Relaxed surfaces of SbTa3 (P4/nmm)

Miller indices refer to the conventional cell with roughly a = 3.3 Å, c = 13.8 Å. A slab's termination, or an adsorbate's site, needn't be the most stable one. Unless it was free, the lattice is the bulk crystal's, which may come from another functional.

A (001) slab with H added as an adsorbate (HSb8Ta24), relaxed in r2SCAN with the first 16 atoms held:
33
Lattice="6.8465 0 0 0 6.8465 0 0 0 25.8059" pbc="T T F"
Sb 2.567 2.567 6.204
Sb 5.991 2.567 6.204
Sb 2.567 5.991 6.204
Sb 5.991 5.991 6.204
Ta 0.856 0.856 7.74
Ta 4.279 0.856 7.74
Ta 0.856 4.279 7.74
Ta 4.279 4.279 7.74
Ta 2.567 2.567 9.266
Ta 5.991 2.567 9.266
Ta 2.567 5.991 9.266
Ta 5.991 5.991 9.266
Ta 0.856 0.856 10.854
Ta 4.279 0.856 10.854
Ta 0.856 4.279 10.854
Ta 4.279 4.279 10.854
Ta 2.567 2.567 12.419
Ta 5.991 5.991 12.45
Ta 5.991 2.567 12.457
Ta 2.567 5.991 12.457
Ta 0.864 0.864 14.023
Ta 4.271 0.864 14.023
Ta 0.864 4.271 14.023
Ta 4.271 4.271 14.023
Ta 2.567 2.567 15.503
Ta 5.991 2.567 15.561
Ta 2.567 5.991 15.561
Ta 5.991 5.991 15.611
Sb 0.878 0.878 17.099
Sb 4.257 0.878 17.099
Sb 0.878 4.257 17.099
Sb 4.257 4.257 17.099
H 5.991 5.991 17.417

A (001) slab with H added as an adsorbate (HSb8Ta24), relaxed in r2SCAN with the first 16 atoms held:
33
Lattice="6.8465 0 0 0 6.8465 0 0 0 25.8059" pbc="T T F"
Sb 2.567 2.567 6.204
Sb 5.991 2.567 6.204
Sb 2.567 5.991 6.204
Sb 5.991 5.991 6.204
Ta 0.856 0.856 7.74
Ta 4.279 0.856 7.74
Ta 0.856 4.279 7.74
Ta 4.279 4.279 7.74
Ta 2.567 2.567 9.266
Ta 5.991 2.567 9.266
Ta 2.567 5.991 9.266
Ta 5.991 5.991 9.266
Ta 0.856 0.856 10.854
Ta 4.279 0.856 10.854
Ta 0.856 4.279 10.854
Ta 4.279 4.279 10.854
Ta 2.574 2.574 12.457
Ta 5.984 2.574 12.457
Ta 2.574 5.984 12.457
Ta 5.984 5.984 12.457
Ta 0.856 0.856 14
Ta 4.279 0.856 14.047
Ta 0.856 4.279 14.047
Ta 4.279 4.279 14.03
Ta 2.565 2.565 15.559
Ta 5.993 2.565 15.559
Ta 2.565 5.993 15.559
Ta 5.993 5.993 15.559
Sb 0.856 0.856 17.047
Sb 4.279 0.856 17.141
Sb 0.856 4.279 17.141
Sb 4.279 4.279 17.092
H 0.856 0.856 18.755
